Relaxed surfaces of ZrTh3Li8Te12 (C2)

Miller indices refer to the conventional cell with roughly a = 8.7 Å, b = 26.4 Å, c = 7.5 Å, beta = 125.5°. A slab's termination, or an adsorbate's site, needn't be the most stable one. Unless it was free, the lattice is the bulk crystal's, which may come from another functional.

A (001) slab (16 Li, 24 Te, 6 Th and 2 Zr atoms), relaxed in r2SCAN with the first 24 atoms held:
48
Lattice="8.6432 0 0 -4.3216 13.1671 0 0 0 25.0066" pbc="T T F"
Li 4.261 0.993 11.013
Th -0.06 1.223 11.013
Te 2.077 3.451 11.018
Te 6.446 3.451 11.009
Zr -0.06 5.501 11.013
Li 4.261 5.534 11.013
Te 2.048 7.539 10.976
Li -0.06 9.69 11.013
Li 4.261 10.138 11.013
Te 2.075 12.114 10.971
Te -2.169 7.539 11.051
Te -2.195 12.114 11.055
Te 4.202 1.133 14.035
Te -0.151 5.456 13.951
Te -0.061 1.133 14.133
Li 6.392 3.202 14.084
Li 2.07 3.442 14.084
Li -2.251 7.585 14.084
Th 2.07 7.611 14.084
Te -0.137 9.85 14.111
Te 4.278 9.85 14.057
Th 2.07 12.057 14.084
Li -2.251 12.166 14.084
Te 4.292 5.456 14.217
Te 4.157 5.494 7.774
Te -0.056 9.747 7.769
Te 0.067 1.106 7.891
Te 4.417 1.08 7.853
Te 4.317 9.962 7.853
Th -2.021 12.12 8.043
Te -0.092 5.464 8.102
Li 2.078 7.475 8.127
Th -2.344 7.583 8.061
Li 2.206 12.284 8.109
Li 2.406 3.112 8.175
Li 6.151 3.462 8.174
Li 4.481 9.533 16.929
Li -0.333 10.289 16.931
Li -0.177 0.856 16.994
Li -0.138 5.527 17.002
Zr 4.409 5.54 16.968
Th 3.997 1.166 17.069
Te 2.251 7.479 17.183
Te 1.933 12.155 17.196
Te 6.243 3.33 17.35
Te -2.257 7.458 17.321
Te -2.398 12.129 17.285
Te 2.131 3.56 17.351

A (100) slab (24 Li, 36 Te, 9 Th and 3 Zr atoms), relaxed in r2SCAN with the first 36 atoms held:
72
Lattice="7.5443 0 0 0 26.3341 0 0 0 26.4264" pbc="T T F"
Te 0.066 5.456 11.328
Te 3.748 3.451 11.437
Te 3.765 7.539 11.39
Te 7.488 9.85 11.432
Te 3.784 12.114 11.409
Te 0.016 14.3 11.402
Te 7.514 1.133 11.507
Te 3.783 16.618 11.471
Te 3.765 20.706 11.519
Te 0.042 23.017 11.477
Te 3.746 25.281 11.5
Te 7.464 18.623 11.581
Li 5.02 0.993 13.213
Li 1.248 3.442 13.213
Li 5.02 5.534 13.213
Th 1.248 7.611 13.213
Li 5.02 10.138 13.213
Th 1.248 12.057 13.213
Th 5.02 14.391 13.213
Li 1.248 16.369 13.213
Zr 5.02 18.668 13.213
Li 1.248 20.752 13.213
Li 5.02 22.857 13.213
Li 1.248 25.333 13.213
Te 2.576 18.623 14.846
Te 2.526 1.133 14.92
Te 6.276 20.706 14.908
Te 2.454 23.017 14.95
Te 6.295 25.281 14.927
Te 6.293 3.451 14.989
Te 6.275 7.539 15.037
Te 2.552 9.85 14.995
Te 6.256 12.114 15.018
Te 2.48 14.3 15.025
Te 6.258 16.618 14.955
Te 2.43 5.456 15.099
Te 6.097 18.366 7.657
Te 0.987 19.711 7.731
Te 1.227 25.35 7.802
Te 5.059 1.198 7.887
Te 1.585 3.789 7.906
Te 4.853 22.949 7.98
Li 6.661 2.834 9.436
Th 2.503 1.116 9.538
Th 6.25 25.23 9.549
Th 6.277 20.866 9.622
Li 2.529 23.591 9.598
Zr 2.446 5.281 10.012
Li 6.214 16.874 9.981
Li 2.244 18.88 10.084
Li 6.283 7.629 10.51
Li 6.312 12.081 10.524
Li 2.537 14.439 10.528
Li 2.566 9.836 10.614
Li 7.474 9.836 15.812
Li 3.757 7.629 15.916
Li 3.728 12.081 15.902
Li 7.504 14.439 15.898
Li 0.252 18.88 16.342
Zr 0.05 5.281 16.415
Li 3.826 16.874 16.445
Th 3.763 20.866 16.804
Li 7.512 23.591 16.828
Th 7.538 1.116 16.888
Th 3.791 25.23 16.877
Li 3.38 2.834 16.991
Te 5.187 22.949 18.447
Te 4.981 1.198 18.54
Te 0.911 3.789 18.521
Te 1.269 25.35 18.625
Te 1.509 19.711 18.695
Te 3.944 18.366 18.769

A (26-1) slab (32 Li, 48 Te, 12 Th and 4 Zr atoms), relaxed in r2SCAN with the first 48 atoms held:
96
Lattice="12.283 0 0 -0.1274 18.4782 0 0 0 25.1793" pbc="T T F"
Te 6.242 10.244 10.889
Li 6.184 13.255 10.896
Li 0.127 0.995 10.953
Te 9.388 1.115 11.03
Li 3.177 4.084 10.963
Zr 0.085 7.238 11.037
Te 3.024 7.163 11.049
Te 9.429 7.25 10.961
Te 0.027 10.17 10.964
Li 9.276 10.239 10.959
Th 3.134 10.258 10.977
Te 9.282 13.337 11.042
Te 3.086 13.402 10.976
Te 0.063 16.517 11.038
Th 9.233 16.458 11.017
Te 3.149 1.073 11.072
Th 6.269 1.159 11.115
Te 0.102 4.279 11.121
Li 9.318 4.255 11.132
Li 6.226 7.262 11.06
Li 3.092 16.536 11.094
Te 6.121 16.48 11.076
Te 6.252 4.245 11.155
Li 0.042 13.575 11.211
Li 9.361 1.053 14.043
Te 3.33 4.218 14.04
Te 6.211 7.138 14.044
Te 0.143 7.212 13.969
Li 3.177 7.208 14.038
Li 0.085 10.224 13.976
Li 6.184 16.441 14.033
Te 9.208 4.131 14.128
Li 0.127 4.23 14.139
Zr 6.269 4.207 14.116
Th 9.318 7.226 14.056
Te 3.183 10.305 14.121
Te 9.27 10.37 14.055
Th 3.134 13.426 14.097
Te 6.247 13.485 14.118
Te 3.162 16.561 14.109
Te 0.153 1.213 14.234
Li 3.219 1.224 14.211
Te 6.286 1.247 14.2
Te 0.022 13.448 14.155
Li 9.276 13.504 14.173
Te 9.206 16.519 14.152
Th 0.042 16.605 14.194
Li 6.226 10.543 14.29
Te 6.267 12.957 7.569
Te 3.065 4.05 7.716
Te 0.049 13.198 7.728
Te 9.247 4.197 7.84
Te 6.189 7.303 7.827
Te 9.176 10.117 7.839
Te 0.026 1.068 7.87
Te 3.368 10.298 7.886
Te 9.158 16.324 7.916
Te 3.105 16.405 7.855
Th 3.11 0.932 8.041
Te 6.216 1.164 7.97
Th 9.324 13.215 7.993
Li 2.966 13.41 8.038
Th 12.245 4.187 8.12
Li 6.354 4.325 8.143
Li 9.066 7.076 8.111
Te 0.126 7.262 8.112
Zr 6.265 10.082 8.137
Li 12.182 10.376 8.146
Li 0.18 16.021 8.136
Li 9.304 1.39 8.183
Li 3.312 7.36 8.205
Li 5.994 16.723 8.226
Li 6.146 7.112 16.893
Li 0.338 7.533 16.923
Li 6.784 1.04 17.02
Zr 0.048 1.286 17.002
Te 6.264 4.119 17.028
Li 9.423 4.094 16.966
Li 3.077 10.227 17.046
Li 0.123 13.112 16.986
Li 3.315 16.585 16.987
Li 9.287 16.948 17.048
Th 3.15 4.321 17.052
Th 9.433 10.39 17.084
Th 6.302 13.677 17.149
Te 0.075 4.214 17.163
Te 9.28 7.299 17.192
Te 3.195 13.493 17.23
Te 3.242 7.327 17.263
Te 0.155 10.345 17.3
Te 9.395 13.502 17.34
Te 6.261 16.681 17.286
Te 0.059 16.865 17.262
Te 6.336 10.554 17.444
Te 9.586 1.296 17.519
Te 2.894 1.278 17.608

A (22-1) slab (24 Li, 36 Te, 9 Th and 3 Zr atoms), relaxed in r2SCAN with the first 32 atoms held:
72
Lattice="12.283 0 0 -0.0425 13.8581 0 0 0 28.026" pbc="T T F"
Li 6.226 6.512 11.91
Te 3.128 6.678 11.916
Li 9.276 13.532 11.94
Te 9.325 6.649 12.004
Li 0.085 6.937 12.05
Te 0.068 13.761 12.04
Li 3.134 13.76 12.015
Te 6.201 13.776 11.995
Te 6.285 3.811 13.242
Te 0.069 3.778 13.342
Li 9.318 3.838 13.307
Th 3.177 3.862 13.315
Li 6.226 10.759 13.304
Te 3.205 10.901 13.319
Te 9.248 10.882 13.376
Th 0.085 10.978 13.376
Te 9.472 1.161 14.637
Zr 0.127 1.184 14.71
Li 6.269 1.216 14.72
Te 0.064 8.132 14.744
Th 3.177 8.087 14.701
Te 6.29 8.149 14.694
Li 9.318 8.19 14.735
Te 3.066 1.122 14.754
Li 0.127 5.164 16.016
Te 9.312 5.331 16.022
Li 3.177 12.184 16.046
Te 3.225 5.302 16.11
Te 0.102 12.428 16.101
Te 6.252 12.413 16.146
Li 9.318 12.412 16.121
Li 6.269 5.59 16.156
Te 9.254 7.936 7.823
Te 6.183 1.244 7.945
Li 8.773 0.928 8.513
Li 6.661 7.708 8.499
Te 0.125 4.983 9.027
Te 3.014 12.236 9.111
Te 9.176 12.204 9.061
Te 6.273 5.113 9.163
Th 9.489 5.28 9.331
Th 5.954 12.408 9.369
Li 2.8 5.018 9.64
Li 0.321 12.102 9.678
Zr 6.199 2.602 10.493
Te 6.116 9.46 10.538
Th 9.277 9.497 10.492
Te 3.29 2.469 10.56
Te 0.102 9.498 10.606
Te 9.183 2.479 10.676
Li 0.115 2.779 10.729
Li 3.079 9.931 10.668
Li 3.34 2.307 17.295
Te 0.191 2.528 17.288
Li 0.176 9.032 17.411
Te 6.244 2.516 17.456
Th 9.357 2.476 17.514
Te 3.13 9.562 17.461
Th 6.244 9.547 17.596
Te 9.411 9.592 17.559
Li 0.837 0.089 18.303
Li 2.944 6.953 18.421
Zr 6.079 13.614 18.613
Th 9.583 6.646 18.714
Te 0.241 6.754 18.949
Te 3.438 0.104 19.033
Te 6.344 6.824 18.997
Te 9.037 13.781 19.107
Li 6.761 4.198 19.581
Li 8.779 11.219 19.684
Te 9.373 4.019 20.219
Te 6.143 11.22 20.169

A (20-1) slab (48 Li, 72 Te, 18 Th and 6 Zr atoms), relaxed in r2SCAN with the first 72 atoms held:
144
Lattice="12.283 0 0 0 26.3341 0 0 0 28.6897" pbc="T T F"
Te 6.2 7.539 12.131
Te 0.058 20.706 12.131
Li 9.233 3.202 12.184
Li 3.092 3.442 12.184
Te 0.026 3.451 12.208
Te 6.158 3.451 12.16
Te 12.267 7.539 12.237
Th 3.092 7.611 12.184
Li 9.233 7.585 12.184
Th 3.092 12.057 12.184
Te 6.205 12.114 12.158
Te 12.262 12.114 12.211
Li 9.233 12.166 12.184
Li 3.092 16.369 12.184
Te 0.017 16.618 12.16
Te 6.167 16.618 12.208
Li 9.233 16.609 12.184
Te 6.126 20.706 12.237
Li 3.092 20.752 12.184
Th 9.233 20.778 12.184
Th 9.233 25.224 12.184
Te 0.063 25.281 12.158
Li 3.092 25.333 12.184
Te 6.121 25.281 12.211
Li 6.184 0.993 14.345
Te 3.162 1.133 14.315
Th 0.042 1.223 14.345
Zr 0.042 5.501 14.345
Li 6.184 5.534 14.345
Te 9.387 5.456 14.283
Li 0.042 9.69 14.345
Te 9.227 9.85 14.298
Li 6.184 10.138 14.345
Li 0.042 14.16 14.345
Te 9.304 14.3 14.315
Th 6.184 14.391 14.345
Te 3.245 18.623 14.283
Li 0.042 18.701 14.345
Zr 6.184 18.668 14.345
Li 6.184 22.857 14.345
Te 3.086 23.017 14.298
Li 0.042 23.305 14.345
Te 9.206 1.133 14.375
Te 2.981 5.456 14.407
Te 3.141 9.85 14.391
Te 3.064 14.3 14.375
Te 9.123 18.623 14.407
Te 9.282 23.017 14.391
Li 3.134 3.202 16.506
Li 9.276 3.442 16.506
Te 0.059 3.451 16.482
Te 6.21 3.451 16.529
Te 0.101 7.539 16.453
Li 3.134 7.585 16.506
Th 9.276 7.611 16.506
Te 0.106 12.114 16.479
Te 6.163 12.114 16.532
Th 9.276 12.057 16.506
Li 3.134 12.166 16.506
Li 9.276 16.369 16.506
Te 0.068 16.618 16.529
Li 3.134 16.609 16.506
Te 6.201 16.618 16.482
Te 6.242 20.706 16.453
Th 3.134 20.778 16.506
Li 9.276 20.752 16.506
Th 3.134 25.224 16.506
Te 0.022 25.281 16.532
Te 6.247 25.281 16.479
Li 9.276 25.333 16.506
Te 6.168 7.539 16.558
Te 0.027 20.706 16.558
Te 3.648 22.78 5.828
Te 6.068 18.993 7.612
Te 6.163 25.642 7.62
Te 0.38 20.546 7.747
Te 0.074 25.062 7.73
Th 3.07 24.961 7.84
Te 0.028 16.57 7.929
Th 3.461 20.637 7.912
Li 9.616 25.269 8.248
Li 8.129 20.64 8.437
Li 8.159 16.845 8.456
Li 2.643 16.485 8.576
Te 8.663 5.316 9.349
Li 0.093 22.776 9.549
Te 3.469 5.553 9.743
Li 0.173 0.51 9.827
Li 6.257 23.726 9.791
Te 3.063 1.05 9.912
Te 2.987 14.216 9.946
Te 9.005 14.522 9.855
Zr 0.112 18.722 9.869
Te 9.455 18.717 9.933
Te 9.036 22.996 9.875
Th 6.126 1.113 10.044
Te 9.24 1.119 9.984
Te 3.461 22.883 10.045
Te 2.908 9.83 10.072
Th 12.027 14.475 10.142
Te 2.98 18.608 10.271
Li 5.836 18.695 10.337
Zr 6.167 5.494 10.354
Te 9.494 9.803 10.375
Li 11.214 5.52 10.516
Li 6.916 9.85 10.516
Li 12.177 9.864 10.49
Li 6.262 14.286 10.454
Li 12.247 1.119 18.236
Li 7.295 18.687 18.174
Li 6.332 23.031 18.199
Li 11.593 23.017 18.174
Zr 0.059 18.661 18.336
Te 9.016 22.97 18.314
Te 3.246 5.441 18.419
Li 0.39 5.528 18.353
Th 6.482 1.308 18.548
Te 2.765 9.716 18.645
Th 0.101 14.28 18.645
Te 3.318 22.997 18.618
Te 3.24 1.049 18.744
Te 9.269 14.286 18.705
Te 9.504 1.354 18.835
Zr 6.115 5.555 18.82
Te 9.054 5.55 18.757
Te 9.473 9.829 18.814
Te 3.164 14.217 18.778
Li 12.252 10.559 18.899
Li 6.053 13.677 18.863
Te 2.757 18.72 18.946
Li 6.133 9.609 19.141
Te 9.847 18.483 19.34
Li 3.583 3.318 20.114
Li 10.35 3.678 20.234
Li 10.381 7.473 20.253
Li 8.893 12.102 20.441
Te 6.198 3.403 20.761
Th 2.765 7.47 20.778
Te 5.847 7.379 20.942
Th 3.156 11.794 20.85
Te 6.153 11.895 20.96
Te 0.159 5.826 21.078
Te 0.063 12.475 21.07
Te 2.578 9.612 22.861
